Relaxed structures: Pmmn Cu3Al(100) on P4/mbm Ta3B2(110)

4 cells of Cu3Al(100) on 3 of Ta3B2(110), with [001] along [1-10]; the film is strained by −3.0% and −3.5% in the plane and +1.7% along its normal. The learned potential PET-MAD placed the film on the substrate, for up to three pairs of terminations. DFT then relaxed up to 6 Å on each side of the interface, with the rest of the substrate held and the rest of the film rigid, and the same atoms of each slab alone.

The interface (24 Al, 36 B, 72 Cu and 54 Ta atoms), relaxed in r2SCAN+rVV10:
186
Lattice="0 8.7244 0 -9.8406 0 0 0 0 38.4" pbc="T T F"
B -9.838 2.179 6.843
B -6.558 2.179 6.843
B -3.278 2.179 6.843
Ta -8.2 0.662 7.47
Ta -4.92 0.662 7.47
Ta -1.639 0.662 7.47
Ta -8.202 3.697 7.47
Ta -4.922 3.697 7.47
Ta -1.642 3.697 7.47
B -6.561 5.609 7.664
B -3.281 5.609 7.664
B 0 5.609 7.664
B -6.561 7.479 7.667
B -3.281 7.479 7.667
B -0.001 7.479 7.667
B -6.562 2.179 8.566
B -3.282 2.179 8.566
B -0.002 2.179 8.566
Ta -8.2 6.543 9.002
Ta -4.92 6.543 9.002
Ta -1.64 6.543 9.002
Ta -6.56 0.013 9.687
Ta -3.28 0.013 9.687
Ta 0 0.013 9.687
Ta -6.56 4.348 9.688
Ta -3.28 4.348 9.688
Ta 0 4.348 9.688
Ta -8.201 2.181 10.339
Ta -4.92 2.181 10.339
Ta -1.64 2.181 10.339
B -6.561 6.544 10.936
B -3.281 6.544 10.936
B -0.001 6.544 10.936
B -6.56 1.234 11.877
B -3.28 1.234 11.877
B 0 1.234 11.877
B -6.56 3.129 11.877
B -3.28 3.129 11.877
B 0 3.129 11.877
Ta -8.2 4.996 11.877
Ta -4.92 4.996 11.877
Ta -1.64 4.996 11.877
Ta -8.2 8.091 11.877
Ta -4.92 8.091 11.877
Ta -1.64 8.091 11.877
B -6.56 6.543 12.824
B -3.28 6.543 12.824
B 0 6.543 12.824
Ta -8.2 2.181 13.424
Ta -4.92 2.181 13.424
Ta -1.64 2.181 13.424
Ta -9.839 4.37 14.057
Ta -6.561 4.37 14.057
Ta -3.28 4.37 14.058
Ta -9.838 8.714 14.061
Ta -6.562 8.714 14.062
Ta -3.28 8.715 14.057
Ta -8.2 6.54 14.693
Ta -4.92 6.541 14.691
Ta -1.639 6.542 14.691
B -9.836 2.175 15.279
B -6.563 2.174 15.281
B -3.28 2.172 15.272
Ta -8.199 0.62 16.241
Ta -4.928 0.618 16.23
Ta -1.633 0.618 16.227
Ta -8.2 3.734 16.219
Ta -4.918 3.728 16.219
Ta -1.641 3.728 16.219
B -6.556 5.588 16.276
B -3.28 5.582 16.272
B -0.002 5.587 16.275
B -6.558 7.495 16.29
B -3.279 7.494 16.271
B -0.001 7.495 16.288
B -9.837 2.176 17.129
B -6.563 2.176 17.132
B -3.28 2.168 17.12
Ta -8.201 6.538 17.732
Ta -4.904 6.539 17.742
Ta -1.653 6.538 17.742
Ta -3.28 4.322 18.496
Ta -6.539 4.382 18.504
Ta -0.017 4.382 18.509
Ta -3.277 8.694 18.487
Ta -9.83 8.701 18.568
Ta -6.572 8.697 18.585
Ta -8.202 2.22 18.818
Ta -4.931 2.153 18.808
Ta -1.626 2.155 18.801
Al -8.167 5.558 20.599
Cu -5.669 5.768 20.56
Cu -0.819 5.787 20.582
Al -3.244 6.034 20.647
Cu -1.901 8.045 20.641
Cu -4.597 8.033 20.657
Cu -4.477 3.673 20.921
Cu -2.02 3.687 20.912
Cu -0.684 1.349 21.046
Al -3.252 1.45 20.984
Cu -6.926 3.441 20.991
Cu -9.411 3.456 20.996
Cu -6.973 7.738 21.027
Cu -9.341 7.752 20.986
Cu -5.803 1.333 21.069
Al -8.162 1.157 21.232
Cu -4.493 6.427 22.877
Cu -2.003 6.428 22.883
Cu -3.246 8.565 22.918
Cu -2.013 2.08 23.048
Cu -3.247 4.272 23.02
Cu -9.385 6.369 23.006
Cu -6.946 6.364 23.027
Cu -4.478 2.08 23.056
Cu -8.167 4.208 23.076
Al -5.707 4.248 23.06
Al -0.787 4.25 23.06
Al -5.702 8.583 23.084
Al -0.787 8.584 23.059
Cu -9.397 2.055 23.197
Cu -6.935 2.055 23.204
Cu -8.167 8.522 23.214
Al -3.246 1.241 25.143
Al -3.246 5.632 25.125
Cu -4.465 7.784 25.142
Cu -2.025 7.786 25.136
Cu -5.689 1.261 25.225
Cu -0.803 1.259 25.218
Cu -4.479 3.437 25.182
Cu -2.014 3.436 25.18
Cu -9.401 3.454 25.222
Cu -6.933 3.456 25.224
Al -8.169 5.634 25.182
Cu -5.699 5.634 25.168
Cu -0.793 5.635 25.164
Cu -9.421 7.789 25.208
Cu -6.914 7.789 25.213
Al -8.167 1.261 25.257
Cu -9.394 2.036 27.312
Cu -6.937 2.034 27.311
Cu -4.473 2.036 27.312
Cu -2.016 2.034 27.311
Cu -8.166 4.21 27.312
Al -5.706 4.208 27.311
Cu -3.246 4.21 27.312
Al -0.786 4.208 27.311
Cu -9.394 6.398 27.312
Cu -6.937 6.396 27.311
Cu -4.473 6.398 27.312
Cu -2.016 6.396 27.311
Cu -8.166 8.572 27.312
Al -5.706 8.571 27.311
Cu -3.246 8.572 27.312
Al -0.786 8.571 27.311
Al -8.169 1.285 29.422
Cu -5.707 1.273 29.415
Al -3.249 1.285 29.422
Cu -0.787 1.273 29.415
Cu -9.405 3.459 29.418
Cu -6.929 3.459 29.417
Cu -4.485 3.459 29.418
Cu -2.009 3.459 29.417
Al -8.169 5.647 29.422
Cu -5.707 5.635 29.415
Al -3.249 5.647 29.422
Cu -0.787 5.635 29.415
Cu -9.405 7.822 29.418
Cu -6.929 7.822 29.417
Cu -4.485 7.822 29.418
Cu -2.009 7.822 29.417
Cu -9.389 2.033 31.539
Cu -6.933 2.031 31.538
Cu -4.468 2.033 31.539
Cu -2.013 2.031 31.538
Cu -8.161 4.213 31.532
Cu -3.241 4.213 31.532
Cu -9.389 6.395 31.539
Cu -6.933 6.394 31.538
Cu -4.468 6.395 31.539
Cu -2.013 6.394 31.538
Cu -8.161 8.576 31.532
Cu -3.241 8.576 31.532
Al -5.701 4.217 31.65
Al -0.781 4.217 31.65
Al -5.701 8.579 31.65
Al -0.781 8.579 31.65

The strained slab of Pmmn Cu3Al(100) alone (24 Al and 72 Cu atoms), relaxed in r2SCAN+rVV10:
96
Lattice="0 8.7244 0 -9.8406 0 0 0 0 24" pbc="T T F"
Al -8.164 1.226 6.55
Al -3.244 1.226 6.55
Al -8.164 5.588 6.551
Al -3.244 5.588 6.55
Cu -5.704 1.233 6.701
Cu -0.783 1.233 6.702
Cu -9.394 3.417 6.696
Cu -6.933 3.417 6.695
Cu -4.474 3.417 6.696
Cu -2.013 3.417 6.695
Cu -5.704 5.595 6.701
Cu -0.783 5.595 6.701
Cu -9.394 7.78 6.695
Cu -6.933 7.779 6.695
Cu -4.474 7.78 6.695
Cu -2.013 7.779 6.696
Cu -9.384 2.008 8.802
Cu -6.945 2.007 8.801
Cu -4.464 2.008 8.802
Cu -2.025 2.007 8.801
Cu -8.165 4.192 8.831
Al -5.704 4.182 8.822
Cu -3.244 4.192 8.831
Al -0.784 4.182 8.822
Cu -9.384 6.37 8.801
Cu -6.945 6.37 8.802
Cu -4.463 6.37 8.801
Cu -2.025 6.37 8.802
Al -5.704 8.544 8.822
Al -0.784 8.544 8.822
Cu -8.164 8.555 8.831
Cu -3.244 8.555 8.831
Al -8.165 1.249 10.949
Al -3.245 1.249 10.949
Cu -5.705 1.261 10.923
Cu -0.784 1.261 10.923
Cu -9.4 3.427 10.934
Cu -6.93 3.427 10.933
Cu -4.48 3.427 10.934
Cu -2.01 3.427 10.933
Al -8.165 5.611 10.949
Cu -5.705 5.623 10.922
Al -3.245 5.611 10.949
Cu -0.784 5.623 10.922
Cu -9.4 7.789 10.933
Cu -6.931 7.789 10.933
Cu -4.48 7.789 10.933
Cu -2.01 7.789 10.933
Cu -9.393 2.003 13.056
Cu -6.936 2.002 13.055
Cu -4.473 2.003 13.056
Cu -2.016 2.002 13.055
Cu -8.166 4.177 13.057
Al -5.706 4.176 13.055
Cu -3.245 4.177 13.057
Al -0.785 4.176 13.055
Cu -9.393 6.366 13.056
Cu -6.936 6.364 13.055
Cu -4.473 6.366 13.056
Cu -2.016 6.364 13.055
Cu -8.166 8.54 13.057
Al -5.706 8.538 13.055
Cu -3.245 8.54 13.057
Al -0.785 8.538 13.055
Cu -5.706 1.24 15.159
Cu -0.786 1.24 15.159
Al -8.169 1.252 15.166
Al -3.248 1.252 15.166
Cu -9.405 3.427 15.163
Cu -6.928 3.427 15.162
Cu -4.484 3.427 15.163
Cu -2.008 3.427 15.162
Al -8.169 5.614 15.166
Cu -5.706 5.602 15.159
Al -3.248 5.614 15.166
Cu -0.786 5.602 15.159
Cu -9.405 7.789 15.163
Cu -6.928 7.789 15.162
Cu -4.484 7.789 15.163
Cu -2.008 7.789 15.162
Cu -9.388 2 17.283
Cu -6.933 1.999 17.282
Cu -4.468 2 17.283
Cu -2.012 1.999 17.282
Cu -8.161 4.181 17.277
Cu -3.241 4.181 17.277
Cu -9.388 6.362 17.283
Cu -6.933 6.361 17.282
Cu -4.468 6.362 17.283
Cu -2.012 6.361 17.282
Cu -8.161 8.543 17.277
Cu -3.241 8.543 17.277
Al -5.701 4.185 17.394
Al -0.78 4.185 17.394
Al -5.701 8.547 17.394
Al -0.78 8.547 17.394

The interface (24 Al, 36 B, 72 Cu and 54 Ta atoms), relaxed in r2SCAN+rVV10:
186
Lattice="0 8.7244 0 -9.8406 0 0 0 0 38.4" pbc="T T F"
Ta -8.202 2.186 7.024
Ta -4.921 2.186 7.024
Ta -1.641 2.186 7.024
Ta -6.562 0 7.392
Ta -3.282 0 7.392
Ta -0.001 0 7.392
Ta -6.562 4.37 7.393
Ta -3.282 4.37 7.393
Ta -0.002 4.37 7.393
Ta -8.201 6.544 8.22
Ta -4.921 6.544 8.22
Ta -1.641 6.544 8.22
B -6.562 2.182 8.725
B -3.282 2.182 8.725
B -0.002 2.182 8.725
B -6.562 5.582 9.649
B -3.282 5.582 9.649
B -0.002 5.582 9.649
B -6.561 7.502 9.649
B -3.281 7.502 9.649
B -0.001 7.502 9.649
Ta -8.2 0.629 9.66
Ta -4.92 0.629 9.66
Ta -1.64 0.629 9.66
Ta -8.201 3.734 9.663
Ta -4.921 3.734 9.663
Ta -1.641 3.734 9.663
B -6.561 2.181 10.613
B -3.281 2.181 10.613
B -0.001 2.181 10.613
Ta -8.201 6.543 11.232
Ta -4.921 6.543 11.232
Ta -1.641 6.543 11.232
Ta -6.561 4.364 11.841
Ta -3.28 4.364 11.841
Ta 0 4.364 11.841
Ta -6.56 8.723 11.839
Ta -3.28 8.723 11.839
Ta 0.001 8.723 11.839
Ta -8.2 2.181 12.476
Ta -4.92 2.181 12.476
Ta -1.64 2.181 12.476
B -6.56 6.543 13.076
B -3.28 6.543 13.076
B 0 6.543 13.076
B -6.555 1.231 14.028
B -3.285 1.231 14.028
B 0 1.232 14.009
B -6.556 3.131 14.024
B -3.285 3.131 14.024
B 0 3.127 14.008
Ta -8.193 5.005 14.017
Ta -4.92 5.01 14.035
Ta -1.648 5.005 14.017
Ta -8.191 8.085 14.021
Ta -4.92 8.085 14.039
Ta -1.649 8.085 14.021
B -6.552 6.548 14.988
B -3.288 6.548 14.988
B 0 6.541 14.95
Ta -8.191 2.179 15.558
Ta -4.92 2.186 15.604
Ta -1.649 2.179 15.558
Ta -6.547 0.008 16.239
Ta -3.293 0.008 16.239
Ta 0 0.004 16.171
Ta -6.546 4.364 16.218
Ta -3.294 4.364 16.219
Ta 0 4.354 16.163
Ta -8.206 6.545 16.795
Ta -1.635 6.545 16.795
Ta -4.92 6.566 16.959
B -6.568 2.205 17.402
B -3.272 2.205 17.402
B 0 2.177 17.356
B 0 5.587 18.244
Ta -8.211 0.644 18.321
Ta -1.629 0.644 18.321
Ta -8.235 3.72 18.33
Ta -1.605 3.72 18.33
B -6.614 5.635 18.296
B -3.226 5.636 18.298
B 0 7.461 18.282
B -6.604 7.451 18.439
B -3.237 7.451 18.44
Ta -4.92 0.72 18.479
Ta -4.92 3.756 18.51
B -6.672 2.25 19.133
B -3.168 2.25 19.133
B 0 2.179 19.114
Cu -8.398 6.344 19.539
Cu -1.442 6.345 19.538
Cu -6.116 6.028 20.289
Cu -3.72 6.027 20.295
Al -9.839 8.422 20.465
Al 0 4.301 20.602
Cu -7.294 8.266 20.577
Cu -2.543 8.265 20.579
Cu -8.527 1.908 20.699
Cu -1.312 1.907 20.7
Cu -7.285 4.002 20.777
Cu -2.558 3.997 20.776
Cu -6.098 1.658 20.918
Cu -3.742 1.656 20.918
Al -4.919 8.122 20.9
Al -4.921 3.998 21.201
Cu 0 6.685 22.301
Al -7.395 6.71 22.638
Al -2.446 6.711 22.643
Cu -8.616 0.179 22.675
Cu -1.224 0.179 22.676
Cu 0 2.363 22.805
Cu -8.637 4.563 22.813
Cu -1.205 4.562 22.812
Cu -4.921 6.617 22.753
Cu -6.166 0.152 22.922
Cu -3.674 0.152 22.922
Al -7.391 2.386 22.928
Al -2.45 2.385 22.928
Cu -4.92 2.345 23.026
Cu -6.222 4.565 23.058
Cu -3.619 4.565 23.057
Al 0 8.085 24.823
Cu -8.62 1.534 24.95
Cu -8.605 5.934 24.901
Cu -1.235 5.934 24.901
Cu -1.22 1.534 24.95
Cu -6.17 1.557 25.031
Cu -3.671 1.557 25.031
Al 0 3.736 24.959
Cu -7.409 3.754 25.047
Cu -2.431 3.754 25.047
Cu -6.157 5.974 25
Cu -3.683 5.973 25
Cu -7.41 8.11 24.958
Al -4.92 8.119 24.981
Cu -2.43 8.11 24.959
Al -4.92 3.763 25.064
Cu -8.611 0.166 27.104
Cu -6.148 0.168 27.105
Cu -3.691 0.166 27.104
Cu -1.228 0.168 27.105
Al -7.381 2.34 27.104
Cu -4.921 2.342 27.105
Al -2.461 2.34 27.104
Cu 0 2.342 27.105
Cu -8.611 4.528 27.104
Cu -6.148 4.53 27.105
Cu -3.691 4.528 27.104
Cu -1.228 4.53 27.105
Al -7.381 6.702 27.104
Cu -4.921 6.704 27.105
Al -2.461 6.702 27.104
Cu 0 6.704 27.105
Cu -8.604 1.591 29.21
Cu -6.16 1.591 29.211
Cu -3.684 1.591 29.21
Cu -1.24 1.591 29.211
Cu -7.382 3.766 29.208
Al -4.924 3.779 29.215
Cu -2.462 3.766 29.208
Al -0.004 3.779 29.215
Cu -8.604 5.953 29.21
Cu -6.16 5.953 29.211
Cu -3.684 5.953 29.21
Cu -1.24 5.953 29.211
Cu -7.382 8.129 29.208
Al -4.924 8.141 29.215
Cu -2.462 8.129 29.208
Al -0.004 8.141 29.215
Cu -8.608 0.163 31.331
Cu -6.143 0.164 31.332
Cu -3.688 0.163 31.331
Cu -1.223 0.164 31.332
Cu -9.836 2.345 31.326
Cu -4.916 2.345 31.326
Cu -8.608 4.525 31.331
Cu -6.143 4.526 31.332
Cu -3.688 4.525 31.331
Cu -1.223 4.526 31.332
Cu -9.836 6.707 31.326
Cu -4.916 6.707 31.326
Al -7.376 2.349 31.443
Al -2.456 2.349 31.443
Al -7.376 6.711 31.443
Al -2.456 6.711 31.443

The interface (24 Al, 36 B, 72 Cu and 54 Ta atoms), relaxed in r2SCAN+rVV10:
186
Lattice="0 8.7244 0 -9.8406 0 0 0 0 38.4" pbc="T T F"
Ta -6.563 4.315 6.506
Ta -3.283 4.315 6.506
Ta -0.003 4.315 6.506
Ta -8.204 6.47 7.183
Ta -4.924 6.47 7.183
Ta -1.644 6.47 7.183
B -6.56 2.276 7.828
B -3.28 2.276 7.828
B 0 2.276 7.828
Ta -8.199 0.719 8.502
Ta -4.919 0.719 8.502
Ta -1.638 0.719 8.502
Ta -8.199 3.757 8.627
Ta -4.919 3.757 8.627
Ta -1.639 3.757 8.627
B -6.563 5.585 8.585
B -3.283 5.585 8.585
B -0.003 5.585 8.585
B -6.562 7.486 8.596
B -3.281 7.486 8.596
B -0.001 7.486 8.596
B -6.561 2.16 9.592
B -3.281 2.16 9.592
B -0.001 2.16 9.592
Ta -8.201 6.538 10.129
Ta -4.921 6.538 10.129
Ta -1.641 6.538 10.129
Ta -6.56 0.003 10.711
Ta -3.279 0.003 10.711
Ta 0.001 0.003 10.711
Ta -6.561 4.367 10.782
Ta -3.28 4.367 10.782
Ta 0 4.367 10.782
Ta -8.201 2.171 11.403
Ta -4.921 2.171 11.403
Ta -1.641 2.171 11.403
B -6.56 6.543 11.99
B -3.28 6.543 11.99
B 0 6.543 11.99
B -6.56 1.234 12.937
B -3.28 1.234 12.937
B 0 1.234 12.937
B -6.56 3.129 12.937
B -3.28 3.129 12.937
B 0 3.129 12.937
Ta -8.2 4.996 12.937
Ta -4.92 4.996 12.937
Ta -1.64 4.996 12.937
Ta -8.2 8.091 12.937
Ta -4.92 8.091 12.937
Ta -1.64 8.091 12.937
B -9.838 6.549 13.882
B -6.563 6.549 13.882
B -3.28 6.547 13.876
Ta -8.2 2.175 14.471
Ta -4.919 2.177 14.472
Ta -1.642 2.177 14.472
Ta -9.839 4.367 15.117
Ta -6.562 4.367 15.117
Ta -3.28 4.373 15.11
Ta -6.554 8.719 15.13
Ta -3.28 8.718 15.12
Ta -0.006 8.719 15.13
Ta -4.921 6.533 15.744
Ta -1.64 6.533 15.744
Ta -8.2 6.545 15.759
B -6.555 2.157 16.321
B -3.28 2.191 16.299
B -0.005 2.157 16.321
Ta -8.201 0.636 17.265
Ta -4.882 0.635 17.292
Ta -1.678 0.634 17.292
Ta -8.2 3.773 17.278
Ta -4.93 3.755 17.292
Ta -1.63 3.755 17.292
B -3.28 5.605 17.324
B -6.561 7.508 17.311
B -3.28 7.483 17.269
B 0.001 7.508 17.31
B -9.839 5.644 17.362
B -6.562 5.644 17.361
B -9.826 2.196 18.129
B -6.575 2.196 18.13
B -3.28 2.228 18.098
Ta -8.2 6.618 18.832
Ta -4.877 6.614 18.77
Ta -1.683 6.614 18.77
Cu -6.526 0.096 19.391
Cu -0.034 0.095 19.393
Cu -8.201 2.083 19.548
Ta -3.28 4.34 19.453
Ta -9.801 4.371 19.453
Ta -6.601 4.372 19.453
Al -4.967 2.114 19.693
Al -1.595 2.112 19.689
Cu -4.589 8.692 21.011
Cu -1.97 8.692 21.016
Cu -3.282 6.506 21.131
Al -6.282 6.763 21.186
Al -0.276 6.766 21.186
Cu -3.277 2.292 21.411
Cu -4.916 4.477 21.417
Cu -1.644 4.484 21.418
Cu -8.202 5.038 21.405
Al -8.197 0.282 21.471
Cu -9.552 2.675 21.5
Cu -6.863 2.682 21.502
Al -3.285 8.138 23.187
Cu -4.576 1.515 23.299
Cu -1.991 1.511 23.304
Al -3.285 3.818 23.346
Cu -4.545 5.977 23.343
Cu -2.027 5.977 23.346
Cu -5.894 8.08 23.273
Cu -0.676 8.077 23.276
Cu -9.429 5.86 23.406
Cu -6.985 5.865 23.408
Cu -9.388 1.418 23.518
Cu -7.019 1.421 23.519
Al -8.206 3.65 23.493
Cu -5.769 3.678 23.507
Cu -0.803 3.674 23.509
Cu -4.513 0.109 25.417
Cu -2.059 0.108 25.42
Cu -3.285 2.294 25.427
Cu -9.426 0.073 25.529
Cu -6.986 0.074 25.528
Cu -4.506 4.496 25.504
Cu -2.065 4.496 25.505
Cu -8.206 6.641 25.501
Al -5.753 6.664 25.509
Cu -3.286 6.672 25.456
Al -0.818 6.663 25.51
Cu -8.205 2.259 25.598
Al -5.739 2.271 25.559
Al -0.83 2.27 25.56
Cu -9.435 4.48 25.571
Cu -6.976 4.481 25.57
Cu -9.437 1.513 27.642
Cu -6.973 1.512 27.643
Cu -4.516 1.513 27.642
Cu -2.053 1.512 27.643
Al -8.206 3.701 27.642
Cu -5.746 3.7 27.644
Al -3.286 3.701 27.642
Cu -0.826 3.7 27.644
Cu -9.437 5.876 27.642
Cu -6.973 5.874 27.643
Cu -4.516 5.876 27.642
Cu -2.053 5.874 27.643
Al -8.206 8.064 27.642
Cu -5.746 8.062 27.644
Al -3.286 8.064 27.642
Cu -0.826 8.062 27.644
Cu -9.429 0.088 29.749
Cu -6.985 0.088 29.75
Cu -4.509 0.088 29.749
Cu -2.065 0.088 29.75
Cu -8.207 2.275 29.746
Cu -3.287 2.275 29.746
Cu -9.429 4.451 29.749
Cu -6.985 4.45 29.75
Cu -4.509 4.451 29.749
Cu -2.065 4.45 29.75
Cu -8.207 6.637 29.746
Cu -3.287 6.637 29.746
Al -5.749 2.263 29.753
Al -0.829 2.263 29.753
Al -5.749 6.625 29.753
Al -0.829 6.625 29.753
Cu -9.433 1.516 31.869
Cu -6.968 1.515 31.87
Cu -4.513 1.516 31.869
Cu -2.048 1.515 31.87
Cu -5.741 3.696 31.864
Cu -0.821 3.696 31.864
Cu -9.433 5.878 31.869
Cu -6.968 5.877 31.87
Cu -4.513 5.878 31.869
Cu -2.048 5.877 31.87
Cu -5.741 8.059 31.864
Cu -0.821 8.059 31.864
Al -8.201 3.692 31.981
Al -3.281 3.692 31.981
Al -8.201 8.055 31.981
Al -3.281 8.055 31.981
